Relaxed structures from a DFT study of these cases:
- RuO4 adsorbed on a full inhibitor layer of butyltrihydroxysilane (bound by Si(nBu)(OH)3 + H* → SiC4H11O2* + H2O; 2.8 per nm²) on amorphous SiO2 with 4.1 OH per nm²
- the reaction [C4H10O2Si]H* + RuO4 → [C4H10O2Si]ORuO2(OH)* at a full inhibitor layer of butyltrihydroxysilane (bound by Si(nBu)(OH)3 + H* → SiC4H11O2* + H2O; 2.8 per nm²) on amorphous SiO2 with 4.1 OH per nm²
- the reaction O-H* + RuO4 → O-RuO3(OH)* at a full inhibitor layer of butyltrihydroxysilane (bound by Si(nBu)(OH)3 + H* → SiC4H11O2* + H2O; 2.8 per nm²) on amorphous SiO2 with 4.1 OH per nm²
- RuO4 adsorbed on a full inhibitor layer of butyltrihydroxysilane (bound by Si(nBu)(OH)3 + H* → SiC4H11O2* + H2O; 2.8 per nm²), less one molecule per cell, on amorphous SiO2 with 4.1 OH per nm²
- the reaction [C4H10O2Si]H* + RuO4 → [C4H10O2Si]ORuO2(OH)* at a full inhibitor layer of butyltrihydroxysilane (bound by Si(nBu)(OH)3 + H* → SiC4H11O2* + H2O; 2.8 per nm²), less one molecule per cell, on amorphous SiO2 with 4.1 OH per nm²
- the reaction O-H* + RuO4 → O-RuO3(OH)* at a full inhibitor layer of butyltrihydroxysilane (bound by Si(nBu)(OH)3 + H* → SiC4H11O2* + H2O; 2.8 per nm²), less one molecule per cell, on amorphous SiO2 with 4.1 OH per nm²

They can include metastable forms and reference structures, such as a clean host or a free molecule. Learned potentials proposed many of the starting structures, and made any amorphous part.

A slab (C12H42O66Si32), relaxed in r2SCAN+rVV10 with the first 34 atoms held:
152
Lattice="12.0481 0 0 -0.1842 12.0409 0 0 0 30" pbc="T T F"
H 6.495 8.504 6
H 1.397 2.37 6.221
H 5.891 4.253 6.189
H 11.44 11.547 6.235
O 0.269 11.591 6.618
O 0.771 2.226 6.933
O 8.161 3.645 7.092
H 10.633 4.226 7.212
Si 6.606 3.958 7.436
Si 6.571 8.685 7.449
Si 0.771 0.764 7.654
O 7.192 10.182 7.744
H 2.94 4.14 7.884
Si 9.444 3.98 8.027
O 5.941 2.668 8.148
O 7.549 7.546 8.092
O 5.076 8.57 8.086
O 2.237 0.405 8.21
O 6.488 5.182 8.481
O 9.145 0.083 8.704
O 11.695 0.874 8.784
O 9.067 5.368 8.81
O 3.884 10.753 8.875
O 9.703 2.679 8.951
Si 7.654 6.183 8.968
Si 7.948 10.878 9.001
Si 3.326 0.06 9.346
Si 10.2 1.178 9.301
Si 4.285 9.267 9.312
O 8.806 9.659 9.647
O 2.968 8.441 9.835
O 6.863 11.426 10.101
O 5.329 9.28 10.562
O 2.308 11.819 10.685
Si 3.013 4.3 9.332
O 3.008 5.895 9.471
O 4.473 1.164 9.66
Si 5.364 2.516 9.669
O 4.383 3.748 9.987
O 1.802 3.608 10.158
O 7.318 6.461 10.518
Si 2.848 7.026 10.581
O 6.534 2.628 10.809
O 10.328 1.085 10.9
Si 9.204 9.492 11.214
O 1.404 6.802 11.293
O 11.732 3.263 11.541
O 10.68 10.041 11.49
O 4.132 7.032 11.588
Si 1.304 3.31 11.675
O 9.03 7.979 11.72
Si 7.092 11.483 11.707
O 9.042 3.169 11.844
Si 10.466 2.34 11.912
Si 4.987 8.393 11.921
Si 7.584 2.425 12.029
Si 7.691 7.09 11.952
Si 2.013 0.291 12.141
O 7.941 0.858 12.058
O 8.172 10.361 12.105
O 1.979 1.923 12.194
O 0.324 11.826 12.371
O 6.433 7.971 12.507
O 1.683 4.582 12.648
Si 1.146 6.122 12.749
O 5.845 11.305 12.717
Si 11.421 10.611 12.809
O 3.996 9.233 12.879
O 8.072 5.963 13.019
O 11.681 6.137 13.349
O 0.241 9.349 13.33
O 2.753 11.601 13.256
O 10.73 1.823 13.399
O 7.102 2.771 13.538
H 9.263 3.817 13.738
O 1.925 7.163 13.747
H 4.259 5.836 13.851
O 10.357 11.24 13.881
Si 3.369 10.269 13.958
O 5.157 5.616 14.112
Si 1.131 8.474 14.365
H 7.978 10.325 14.422
Si 5.944 11.284 14.374
Si 10.324 0.712 14.501
Si 8.533 5.727 14.55
O 9.252 4.259 14.597
O 8.772 1.021 14.839
O 6.207 0.751 14.91
Si 7.376 1.858 14.888
Si 11.303 6.479 14.919
O 2.274 9.489 14.879
O 7.134 10.323 14.885
O 4.553 10.71 14.944
O 9.714 6.757 15.012
H 0.879 3.47 15.299
O 1.224 2.569 15.353
O 0.064 7.824 15.403
O 7.301 5.849 15.553
Si 5.664 5.991 15.619
H 5.797 8.385 15.618
O 11.245 0.878 15.784
O 11.831 5.194 15.766
H 4.166 7.875 16.007
O 7.23 2.739 16.214
C 5.223 7.669 16.216
H 2.105 12.011 16.232
H 9.632 3.74 16.31
H 5.092 3.986 16.437
Si 0.499 1.629 16.48
O 5.112 4.906 16.724
H 11.864 5.209 16.727
H 0.085 10.691 16.884
C 1.648 0.304 17.056
O 9.535 3.482 17.242
H 7.73 11.947 17.268
H 9.571 0.435 17.473
H 8.306 9.516 17.548
H 2.276 9.71 17.498
H 6.115 9.959 17.642
H 10.003 9.979 17.633
O 12.006 2.502 17.736
H 11.083 2.82 17.687
Si 8.01 3.003 17.656
C 5.505 7.899 17.707
H 4.386 9.733 17.731
C 0.705 11.156 17.66
H 2.323 0.738 17.803
C 8.647 0.225 18.02
H 6.471 4.596 17.995
H 6.523 7.573 17.956
H 0.186 8.462 18.135
C 5.335 9.357 18.122
C 9.101 9.827 18.231
H 4.834 7.271 18.303
C 1.605 10.092 18.274
H 0.002 11.515 18.423
O 7.201 4.151 18.454
C 8.151 1.496 18.716
C 0.817 8.942 18.887
H 9.296 9.002 18.919
H 2.246 10.554 19.034
C 8.717 11.103 18.971
H 7.18 1.315 19.19
H 1.477 8.182 19.31
H 8.831 1.76 19.537
C 5.38 9.537 19.632
H 7.823 10.929 19.578
H 0.161 9.298 19.685
H 9.512 11.383 19.672
H 5.303 10.588 19.917
H 6.311 9.144 20.049
H 4.556 9.002 20.111

A slab (C12H42O70RuSi32), relaxed in r2SCAN+rVV10 with the first 34 atoms held:
157
Lattice="12.0481 0 0 -0.1842 12.0409 0 0 0 27.5" pbc="T T F"
H 6.495 8.504 6
H 1.397 2.37 6.221
H 5.891 4.253 6.189
H 11.44 11.547 6.235
O 0.269 11.591 6.618
O 0.771 2.226 6.933
O 8.161 3.645 7.092
H 10.633 4.226 7.212
Si 6.606 3.958 7.436
Si 6.571 8.685 7.449
Si 0.771 0.764 7.654
O 7.192 10.182 7.743
H 2.94 4.14 7.884
Si 9.444 3.98 8.027
O 5.941 2.668 8.148
O 7.549 7.546 8.092
O 5.076 8.57 8.086
O 2.237 0.405 8.21
O 6.488 5.182 8.481
O 9.145 0.083 8.704
O 11.695 0.874 8.784
O 9.067 5.368 8.81
O 3.884 10.753 8.875
O 9.703 2.679 8.951
Si 7.654 6.183 8.968
Si 7.948 10.878 9
Si 3.326 0.06 9.347
Si 10.2 1.178 9.301
Si 4.285 9.267 9.312
O 8.806 9.659 9.647
O 2.968 8.441 9.835
O 6.863 11.426 10.101
O 5.329 9.28 10.562
O 2.308 11.819 10.685
Si 3.011 4.305 9.33
O 2.976 5.896 9.5
O 4.474 1.167 9.662
Si 5.365 2.52 9.672
O 4.383 3.754 9.986
O 1.795 3.587 10.127
O 7.311 6.467 10.514
Si 2.831 7.036 10.607
O 6.536 2.637 10.815
O 10.336 1.084 10.9
Si 9.21 9.487 11.21
O 1.403 6.817 11.355
O 11.74 3.267 11.544
O 10.695 10.026 11.458
Si 1.313 3.315 11.649
O 4.129 7.039 11.598
O 9.027 7.977 11.721
Si 7.102 11.487 11.705
O 9.06 3.169 11.847
Si 10.48 2.336 11.914
Si 7.687 7.088 11.949
Si 4.987 8.398 11.925
O 7.953 0.862 12.048
Si 7.598 2.431 12.027
Si 2.022 0.3 12.141
O 8.184 10.366 12.104
O 1.99 1.935 12.187
O 0.328 11.842 12.352
O 6.433 7.97 12.511
O 1.717 4.574 12.622
O 5.858 11.316 12.72
Si 1.168 6.108 12.812
Si 11.455 10.596 12.764
O 4.01 9.24 12.895
O 8.06 5.944 13.002
O 2.774 11.603 13.234
O 0.316 9.352 13.251
O 10.759 1.811 13.402
O 7.135 2.766 13.546
O 11.732 6.076 13.47
H 9.334 3.864 13.77
H 4.281 5.738 13.828
O 1.953 7.163 13.796
O 10.378 11.204 13.84
Si 3.376 10.287 13.962
O 5.164 5.489 14.112
Si 1.15 8.497 14.354
H 7.944 10.244 14.373
Si 5.952 11.288 14.375
Si 10.344 0.666 14.469
Si 8.538 5.765 14.537
O 9.28 4.308 14.625
O 8.803 0.986 14.826
O 6.241 0.751 14.925
Si 7.42 1.845 14.883
H 1.749 2.58 14.858
O 9.687 6.841 14.947
O 2.275 9.522 14.888
O 7.128 10.306 14.88
O 4.555 10.737 14.949
Si 11.281 6.531 15.01
O 1.71 1.662 15.152
O 0.031 7.926 15.368
O 1.782 4.473 15.536
O 7.301 5.881 15.539
Si 5.66 5.922 15.608
H 5.692 8.322 15.639
O 11.272 0.788 15.763
H 4.051 7.732 15.816
O 7.318 2.73 16.216
O 11.599 5.454 16.154
C 5.08 7.576 16.16
Si 0.656 1.328 16.35
H 9.805 3.757 16.317
H 5.311 3.897 16.481
O 5.196 4.819 16.74
H 2.045 11.62 16.825
H 11.802 10.499 16.896
O 0.304 2.756 17.106
Ru 1.335 5.014 17.088
O 1.898 6.595 17.094
O 9.731 3.302 17.176
H 7.575 11.993 17.195
H 11.396 2.903 17.299
H 7.817 9.495 17.399
C 1.202 12.031 17.397
H 9.468 0.199 17.472
Si 8.176 2.963 17.618
H 3.895 9.558 17.576
H 9.547 9.7 17.639
H 5.603 9.916 17.626
C 5.148 7.816 17.674
H 1.746 9.352 17.815
C 0.255 10.889 17.79
C 8.501 0.134 17.981
H 6.705 4.611 17.994
H 11.587 8.19 18.024
O 2.358 4.186 18.133
H 11.244 5.273 18.074
H 6.141 7.553 18.058
C 4.835 9.26 18.052
H 4.441 7.147 18.177
C 8.585 9.667 18.156
H 1.834 0.437 18.292
O 7.505 4.224 18.379
H 11.502 11.269 18.436
O 0.05 5.06 18.488
C 0.975 9.741 18.489
C 8.189 1.458 18.689
H 8.601 8.805 18.826
C 0.045 8.609 18.898
C 8.328 10.966 18.911
H 7.212 1.397 19.182
H 0.592 7.799 19.386
H 1.505 10.128 19.367
H 7.369 10.91 19.438
H 8.912 1.634 19.496
H 11.323 8.957 19.592
C 4.745 9.462 19.557
H 9.093 11.111 19.683
H 4.55 10.505 19.813
H 3.939 8.858 19.982
H 5.674 9.163 20.049

A slab (C12H42O70RuSi32), relaxed in r2SCAN+rVV10 with the first 34 atoms held:
157
Lattice="12.0481 0 0 -0.1842 12.0409 0 0 0 27.5" pbc="T T F"
H 6.495 8.504 6
H 1.397 2.37 6.221
H 5.891 4.253 6.189
H 11.44 11.547 6.235
O 0.269 11.591 6.618
O 0.771 2.226 6.933
O 8.161 3.645 7.092
H 10.633 4.226 7.212
Si 6.606 3.958 7.436
Si 6.571 8.685 7.449
Si 0.771 0.764 7.654
O 7.192 10.182 7.743
H 2.94 4.14 7.884
Si 9.444 3.98 8.027
O 5.941 2.668 8.148
O 7.549 7.546 8.092
O 5.076 8.57 8.086
O 2.237 0.405 8.21
O 6.488 5.182 8.481
O 9.145 0.083 8.704
O 11.695 0.874 8.784
O 9.067 5.368 8.81
O 3.884 10.753 8.875
O 9.703 2.679 8.951
Si 7.654 6.183 8.968
Si 7.948 10.878 9
Si 3.326 0.06 9.347
Si 10.2 1.178 9.301
Si 4.285 9.267 9.312
O 8.806 9.659 9.647
O 2.968 8.441 9.835
O 6.863 11.426 10.101
O 5.329 9.28 10.562
O 2.308 11.819 10.685
Si 3.008 4.303 9.328
O 2.961 5.892 9.514
O 4.473 1.168 9.662
Si 5.365 2.522 9.674
O 4.381 3.756 9.984
O 1.79 3.569 10.104
O 7.31 6.464 10.517
Si 2.823 7.039 10.613
O 6.528 2.64 10.826
O 10.33 1.083 10.9
Si 9.203 9.482 11.213
O 1.393 6.84 11.362
O 11.727 3.271 11.52
O 10.693 10.008 11.458
Si 1.299 3.314 11.626
O 4.121 7.043 11.606
O 9.013 7.973 11.731
Si 7.101 11.489 11.706
O 9.055 3.172 11.847
Si 10.473 2.339 11.909
Si 4.977 8.406 11.924
O 7.953 0.864 12.043
Si 7.595 2.431 12.037
Si 7.672 7.086 11.957
Si 2.015 0.303 12.136
O 8.182 10.367 12.103
O 1.973 1.938 12.18
O 0.321 11.839 12.332
O 6.414 7.964 12.519
O 1.7 4.58 12.586
O 5.856 11.323 12.72
Si 1.159 6.108 12.809
Si 11.463 10.586 12.753
O 4.001 9.247 12.893
O 8.006 5.948 13.029
O 0.34 9.35 13.23
O 2.761 11.607 13.233
O 10.772 1.812 13.392
O 11.721 6.081 13.468
O 7.154 2.762 13.563
H 9.289 3.877 13.791
O 1.95 7.153 13.805
O 10.399 11.193 13.84
Si 3.371 10.296 13.961
H 4.213 6.033 14.078
Si 1.153 8.497 14.349
H 7.964 10.284 14.406
Si 5.954 11.295 14.377
Si 10.367 0.66 14.457
O 4.88 5.469 14.479
O 9.267 4.333 14.641
Si 8.501 5.778 14.563
H 1.759 2.543 14.713
O 8.821 0.954 14.802
O 6.258 0.751 14.938
Si 7.447 1.835 14.9
O 9.661 6.859 14.943
O 2.278 9.52 14.891
O 7.122 10.298 14.873
O 4.552 10.749 14.943
Si 11.254 6.549 14.998
O 1.754 1.658 15.094
O 0.011 7.943 15.349
O 1.677 4.502 15.351
O 7.278 5.898 15.582
O 11.313 0.798 15.739
H 5.868 8.427 15.716
Si 5.658 6.017 15.808
H 4.186 7.96 15.86
O 7.42 2.69 16.243
O 11.581 5.491 16.164
C 5.191 7.749 16.246
Si 0.7 1.357 16.299
H 9.847 3.775 16.331
H -0.098 10.504 16.833
H 2.15 11.729 16.833
Ru 1.373 5.014 16.943
O 1.955 6.591 16.916
O 0.347 2.807 17.017
O 5.407 4.981 17.061
H 11.434 2.94 17.228
O 9.819 3.292 17.177
H 4.533 4.618 17.228
H 7.686 11.921 17.179
H 7.964 9.426 17.329
C 1.454 0.056 17.377
H 9.586 0.143 17.385
H 9.702 9.646 17.489
H 4.089 9.876 17.547
Si 8.274 2.9 17.639
H 5.815 10.119 17.638
C 5.218 8.057 17.75
C 0.367 10.91 17.739
H 1.918 9.432 17.784
C 8.644 0.059 17.934
O 2.513 4.167 17.868
H 11.793 8.191 17.975
H 6.788 4.494 18.062
H 11.371 5.259 18.12
C 4.992 9.532 18.061
C 8.766 9.593 18.051
H 6.173 7.741 18.186
H 1.85 0.522 18.286
H 4.448 7.461 18.255
O 7.605 4.127 18.446
O 0.221 5.073 18.446
C 1.124 9.792 18.448
H 11.585 11.249 18.37
C 8.35 1.368 18.674
H 8.822 8.719 18.703
C 8.531 10.876 18.841
C 0.232 8.625 18.851
H 7.393 1.289 19.205
H 0.806 7.835 19.341
H 1.627 10.201 19.331
H 7.601 10.798 19.414
H 9.101 1.537 19.456
H 11.495 8.945 19.542
C 4.872 9.795 19.555
H 9.331 11.016 19.577
H 4.756 10.859 19.77
H 4.007 9.274 19.973
H 5.756 9.44 20.09

A slab (C12H42O66Si32), relaxed in r2SCAN+rVV10 with the first 34 atoms held:
152
Lattice="12.0481 0 0 -0.1842 12.0409 0 0 0 30" pbc="T T F"
H 6.495 8.504 6
H 1.397 2.37 6.221
H 5.891 4.253 6.189
H 11.44 11.547 6.235
O 0.269 11.591 6.618
O 0.771 2.226 6.933
O 8.161 3.645 7.092
H 10.633 4.226 7.212
Si 6.606 3.958 7.436
Si 6.571 8.685 7.449
Si 0.771 0.764 7.654
O 7.192 10.182 7.744
H 2.94 4.14 7.884
Si 9.444 3.98 8.027
O 5.941 2.668 8.148
O 7.549 7.546 8.092
O 5.076 8.57 8.086
O 2.237 0.405 8.21
O 6.488 5.182 8.481
O 9.145 0.083 8.704
O 11.695 0.874 8.784
O 9.067 5.368 8.81
O 3.884 10.753 8.875
O 9.703 2.679 8.951
Si 7.654 6.183 8.968
Si 7.948 10.878 9.001
Si 3.326 0.06 9.346
Si 10.2 1.178 9.301
Si 4.285 9.267 9.312
O 8.806 9.659 9.647
O 2.968 8.441 9.835
O 6.863 11.426 10.101
O 5.329 9.28 10.562
O 2.308 11.819 10.685
Si 3.014 4.307 9.326
O 3.045 5.903 9.45
O 4.471 1.161 9.654
Si 5.357 2.514 9.664
O 4.371 3.74 9.989
O 1.785 3.644 10.149
O 7.329 6.455 10.523
Si 2.86 7.022 10.566
O 6.516 2.621 10.8
O 10.33 1.094 10.904
O 1.404 6.788 11.245
Si 9.192 9.496 11.221
O 11.71 3.288 11.523
O 10.662 10.06 11.509
O 4.13 7.031 11.591
Si 1.282 3.326 11.657
O 9.025 7.984 11.732
Si 7.087 11.499 11.707
O 9.007 3.192 11.757
Si 10.423 2.383 11.883
Si 4.992 8.392 11.922
Si 7.572 2.448 12.017
Si 7.702 7.069 11.964
Si 2.003 0.302 12.134
O 7.931 0.874 12.067
O 8.159 10.369 12.107
O 1.962 1.937 12.168
O 0.311 11.849 12.371
O 6.433 7.947 12.511
O 1.648 4.592 12.65
Si 1.125 6.143 12.708
O 5.829 11.31 12.7
Si 11.395 10.651 12.823
O 3.999 9.233 12.88
O 8.108 5.933 13.022
O 2.737 11.602 13.249
O 11.65 6.202 13.274
O 10.673 1.918 13.399
O 0.189 9.389 13.385
O 7.062 2.797 13.514
H 4.335 5.838 13.686
O 1.901 7.194 13.699
O 10.336 11.317 13.881
O 5.196 5.566 14.013
Si 3.357 10.271 13.952
H 9.957 3.9 14.258
Si 1.109 8.482 14.364
H 7.959 10.347 14.403
Si 5.924 11.298 14.356
Si 10.28 0.785 14.492
Si 8.537 5.657 14.555
O 9.16 4.15 14.74
O 8.731 1.062 14.848
O 6.176 0.769 14.873
Si 7.33 1.895 14.864
Si 11.32 6.451 14.878
O 2.262 9.488 14.875
O 7.118 10.342 14.873
O 4.538 10.719 14.937
H 1.085 3.417 15
O 9.728 6.68 15.01
O 1.327 2.504 15.196
O 0.07 7.783 15.404
O 11.887 5.092 15.548
O 7.286 5.778 15.535
Si 5.648 5.943 15.535
H 5.822 8.343 15.563
O 11.206 0.995 15.772
H 4.163 7.849 15.841
C 5.202 7.627 16.115
O 7.122 2.742 16.207
H 5.033 3.949 16.331
H 2.235 0.12 16.408
Si 0.473 1.781 16.386
H 9.417 3.773 16.511
H 11.84 4.748 16.453
O 5.032 4.87 16.618
H -0.039 10.889 16.969
H 7.678 11.893 17.145
C 1.534 0.488 17.17
O 11.971 2.946 17.395
O 9.343 3.413 17.413
H 8.25 9.469 17.354
H 9.466 0.418 17.553
H 11.015 2.949 17.609
C 5.385 7.835 17.625
H 4.258 9.662 17.599
H 2.15 9.925 17.616
H 5.987 9.898 17.633
H 9.926 9.948 17.619
Si 7.795 2.917 17.712
C 0.566 11.351 17.759
H 2.156 0.957 17.94
H 6.387 7.51 17.934
C 8.497 0.147 17.988
H 6.256 4.511 18.009
C 5.18 9.285 18.05
C 8.976 9.75 18.123
H 4.68 7.194 18.165
H 0.086 8.619 18.168
C 1.456 10.285 18.383
O 6.925 4.018 18.512
H -0.152 11.711 18.508
C 7.88 1.357 18.697
H 9.123 8.89 18.779
C 0.666 9.114 18.95
C 8.503 10.976 18.894
H 6.872 1.114 19.05
H 2.073 10.739 19.166
H 1.325 8.367 19.399
H 7.558 10.756 19.4
H 8.455 1.594 19.603
C 5.117 9.443 19.562
H -0.034 9.447 19.72
H 9.221 11.226 19.683
H 5.022 10.491 19.855
H 4.259 8.904 19.972
H 6.014 9.041 20.039

A slab (C12H42O66Si32), relaxed in r2SCAN+rVV10 with the first 34 atoms held:
152
Lattice="12.0481 0 0 -0.1842 12.0409 0 0 0 30" pbc="T T F"
H 6.495 8.504 6
H 1.397 2.37 6.221
H 5.891 4.253 6.189
H 11.44 11.547 6.235
O 0.269 11.591 6.618
O 0.771 2.226 6.933
O 8.161 3.645 7.092
H 10.633 4.226 7.212
Si 6.606 3.958 7.436
Si 6.571 8.685 7.449
Si 0.771 0.764 7.654
O 7.192 10.182 7.744
H 2.94 4.14 7.884
Si 9.444 3.98 8.027
O 5.941 2.668 8.148
O 7.549 7.546 8.092
O 5.076 8.57 8.086
O 2.237 0.405 8.21
O 6.488 5.182 8.481
O 9.145 0.083 8.704
O 11.695 0.874 8.784
O 9.067 5.368 8.81
O 3.884 10.753 8.875
O 9.703 2.679 8.951
Si 7.654 6.183 8.968
Si 7.948 10.878 9.001
Si 3.326 0.06 9.346
Si 10.2 1.178 9.301
Si 4.285 9.267 9.312
O 8.806 9.659 9.647
O 2.968 8.441 9.835
O 6.863 11.426 10.101
O 5.329 9.28 10.562
O 2.308 11.819 10.685
Si 3.005 4.304 9.33
O 2.997 5.899 9.461
O 4.471 1.166 9.66
Si 5.357 2.52 9.665
O 4.374 3.751 9.987
O 1.794 3.614 10.158
O 7.325 6.456 10.522
Si 2.858 7.024 10.581
O 6.519 2.638 10.807
O 10.335 1.099 10.902
Si 9.195 9.479 11.214
O 1.429 6.796 11.319
O 10.678 10.029 11.454
O 11.729 3.276 11.554
O 4.155 7.028 11.562
Si 1.298 3.318 11.674
O 9.025 7.972 11.742
Si 7.095 11.492 11.704
O 9.035 3.17 11.784
Si 10.453 2.363 11.922
Si 4.996 8.381 11.92
Si 7.597 2.444 12.004
Si 7.695 7.062 11.967
Si 2.013 0.301 12.134
O 7.934 0.869 12.055
O 8.17 10.362 12.108
O 1.984 1.934 12.201
O 0.322 11.838 12.34
O 6.44 7.954 12.516
O 1.69 4.568 12.665
O 5.847 11.317 12.716
Si 1.18 6.114 12.776
Si 11.44 10.604 12.753
O 4.015 9.231 12.886
O 8.056 5.908 13.02
O 0.295 9.356 13.241
O 2.77 11.606 13.229
O 10.76 1.794 13.392
O 11.701 6.132 13.36
O 7.065 2.789 13.509
H 5.368 4.57 13.662
O 1.925 7.172 13.778
O 10.375 11.199 13.845
Si 3.374 10.28 13.942
O 5.13 5.435 14.009
Si 1.138 8.503 14.327
H 7.893 10.22 14.32
Si 10.303 0.665 14.442
Si 5.935 11.306 14.368
Si 8.555 5.663 14.542
O 9.319 4.233 14.599
O 8.753 0.972 14.764
Si 7.394 1.862 14.835
O 6.202 0.775 14.915
Si 11.273 6.556 14.886
O 9.681 6.792 14.946
O 2.27 9.516 14.868
O 7.126 10.346 14.889
O 4.539 10.748 14.942
O 1.571 1.351 15.332
O 0.014 7.921 15.351
H 5.707 8.236 15.386
H 2.454 1.693 15.492
H 9.561 3.975 15.513
Si 5.658 5.804 15.506
O 7.319 5.773 15.569
H 4.069 7.646 15.618
O 11.148 0.794 15.801
O 11.799 5.392 15.923
C 5.106 7.51 15.944
O 7.352 2.722 16.182
H 0.12 3.63 16.405
Si 0.444 1.376 16.513
O 5.081 4.704 16.561
H 0.127 5.756 16.731
O 0.136 2.9 17.049
H 1.587 10.728 16.965
H -0.141 10.538 17.148
O 9.577 3.584 17.238
H 7.664 11.993 17.183
H 5.676 4.417 17.267
H 10.449 3.181 17.415
C 5.221 7.781 17.449
H 3.92 9.495 17.424
H 8.073 9.513 17.442
H 5.62 9.893 17.406
H 9.512 0.284 17.59
Si 8.101 2.985 17.609
C 0.762 10.883 17.666
H 6.241 7.556 17.793
H 1.865 8.333 17.854
C 4.888 9.213 17.854
H 9.752 9.811 17.88
C 8.513 0.178 18.024
C 0.817 0.336 17.989
H 4.564 7.091 17.991
H 0.127 8.193 18.126
H 7.583 5.074 18.176
C 8.737 9.735 18.281
O 7.262 4.185 18.356
H 1.732 0.701 18.471
C 1.065 8.533 18.573
H 0.015 0.492 18.723
C 8.082 1.49 18.691
C 0.989 10.019 18.902
H 8.714 8.886 18.967
C 8.328 11.028 18.976
H 7.063 1.39 19.086
C 4.86 9.388 19.366
H 1.914 10.337 19.395
H 7.328 10.919 19.409
H 1.257 7.934 19.466
H 8.713 1.698 19.564
H 0.179 10.197 19.619
H 4.679 10.427 19.651
H 4.073 8.777 19.815
H 5.809 9.08 19.814
H 9.004 11.233 19.814

A slab (C12H42O70RuSi32), relaxed in r2SCAN+rVV10 with the first 34 atoms held:
157
Lattice="12.0481 0 0 -0.1842 12.0409 0 0 0 27.5" pbc="T T F"
H 6.495 8.504 6
H 1.397 2.37 6.221
H 5.891 4.253 6.189
H 11.44 11.547 6.235
O 0.269 11.591 6.618
O 0.771 2.226 6.933
O 8.161 3.645 7.092
H 10.633 4.226 7.212
Si 6.606 3.958 7.436
Si 6.571 8.685 7.449
Si 0.771 0.764 7.654
O 7.192 10.182 7.743
H 2.94 4.14 7.884
Si 9.444 3.98 8.027
O 5.941 2.668 8.148
O 7.549 7.546 8.092
O 5.076 8.57 8.086
O 2.237 0.405 8.21
O 6.488 5.182 8.481
O 9.145 0.083 8.704
O 11.695 0.874 8.784
O 9.067 5.368 8.81
O 3.884 10.753 8.875
O 9.703 2.679 8.951
Si 7.654 6.183 8.968
Si 7.948 10.878 9
Si 3.326 0.06 9.347
Si 10.2 1.178 9.301
Si 4.285 9.267 9.312
O 8.806 9.659 9.647
O 2.968 8.441 9.835
O 6.863 11.426 10.101
O 5.329 9.28 10.562
O 2.308 11.819 10.685
Si 3.02 4.299 9.331
O 3.038 5.895 9.457
O 4.477 1.16 9.66
Si 5.368 2.512 9.67
O 4.385 3.74 9.992
O 1.801 3.619 10.156
O 7.31 6.466 10.514
Si 2.858 7.021 10.57
O 6.539 2.622 10.81
O 10.324 1.079 10.901
Si 9.199 9.488 11.215
O 1.406 6.786 11.258
O 11.731 3.246 11.54
O 10.673 10.041 11.489
O 4.133 7.033 11.587
Si 1.302 3.308 11.67
O 9.027 7.975 11.72
Si 7.089 11.482 11.709
Si 10.468 2.324 11.925
O 9.047 3.159 11.859
Si 7.686 7.087 11.949
Si 4.988 8.393 11.92
Si 7.585 2.419 12.034
Si 2.007 0.292 12.138
O 7.944 0.852 12.063
O 8.161 10.352 12.107
O 1.983 1.924 12.191
O 0.313 11.837 12.36
O 6.435 7.975 12.508
O 1.665 4.58 12.646
Si 1.127 6.122 12.715
O 5.841 11.315 12.723
Si 11.417 10.618 12.803
O 4.002 9.235 12.882
O 8.057 5.948 13.005
O 11.65 6.175 13.273
O 0.253 9.364 13.316
O 2.737 11.593 13.257
O 10.739 1.813 13.415
O 7.096 2.765 13.541
H 9.258 3.816 13.739
O 1.917 7.158 13.713
H 4.231 5.912 13.849
O 10.354 11.237 13.88
Si 3.364 10.268 13.957
O 5.127 5.675 14.1
Si 1.127 8.463 14.34
H 7.944 10.287 14.379
Si 5.937 11.295 14.38
Si 10.323 0.702 14.519
Si 8.522 5.726 14.537
O 9.239 4.259 14.597
O 6.209 0.757 14.931
O 8.773 1.026 14.852
Si 7.378 1.866 14.9
Si 11.3 6.456 14.869
O 2.274 9.469 14.875
O 7.128 10.331 14.89
O 4.541 10.723 14.946
O 9.713 6.75 14.977
H 0.861 3.373 15.248
O 1.223 2.487 15.38
O 0.057 7.803 15.366
O 7.285 5.87 15.534
Si 5.651 6.025 15.606
H 5.811 8.419 15.639
O 11.849 5.163 15.679
O 11.235 0.829 15.818
H 4.169 7.918 15.993
O 7.229 2.762 16.216
C 5.22 7.702 16.221
H 9.672 3.844 16.363
H 5.019 4.026 16.401
H 1.628 11.606 16.448
Si 0.466 1.606 16.533
H 0.301 5.336 16.499
O 5.083 4.938 16.702
C 1.605 0.315 17.219
O 9.535 3.519 17.267
H 2.188 9.537 17.323
H 7.692 12.017 17.35
H 9.529 0.527 17.522
H 2.569 0.779 17.459
H 6.143 9.961 17.643
H 11.072 2.9 17.684
Si 7.996 3.081 17.654
C 5.476 7.92 17.719
H 10.608 7.989 17.673
H 8.332 9.592 17.694
H 4.414 9.794 17.747
O 11.966 2.507 17.758
H 10.017 10.106 17.766
H 6.419 4.642 17.948
O 1.281 5.944 17.894
H 6.475 7.558 17.993
C 8.614 0.323 18.085
O 10.701 7.1 18.061
C 5.353 9.383 18.134
O 0.533 8.743 18.199
H -0.157 11.276 18.249
H 4.77 7.312 18.297
C 1.818 9.358 18.339
O 7.185 4.259 18.403
C 9.116 9.945 18.37
C 0.821 11.711 18.48
C 8.115 1.605 18.755
Ru 0.349 7.003 18.834
H 2.516 8.666 18.828
H 9.323 9.151 19.09
C 1.699 10.644 19.133
C 8.709 11.235 19.068
H 0.814 0.457 19.213
H 7.141 1.436 19.227
H 2.715 11.031 19.276
H 8.793 1.884 19.572
C 5.428 9.564 19.643
H 7.822 11.059 19.684
H 9.501 11.552 19.756
H 5.377 10.616 19.931
H 6.36 9.153 20.039
H 4.608 9.042 20.144
H 1.311 10.398 20.126
O 0.255 7.028 20.502
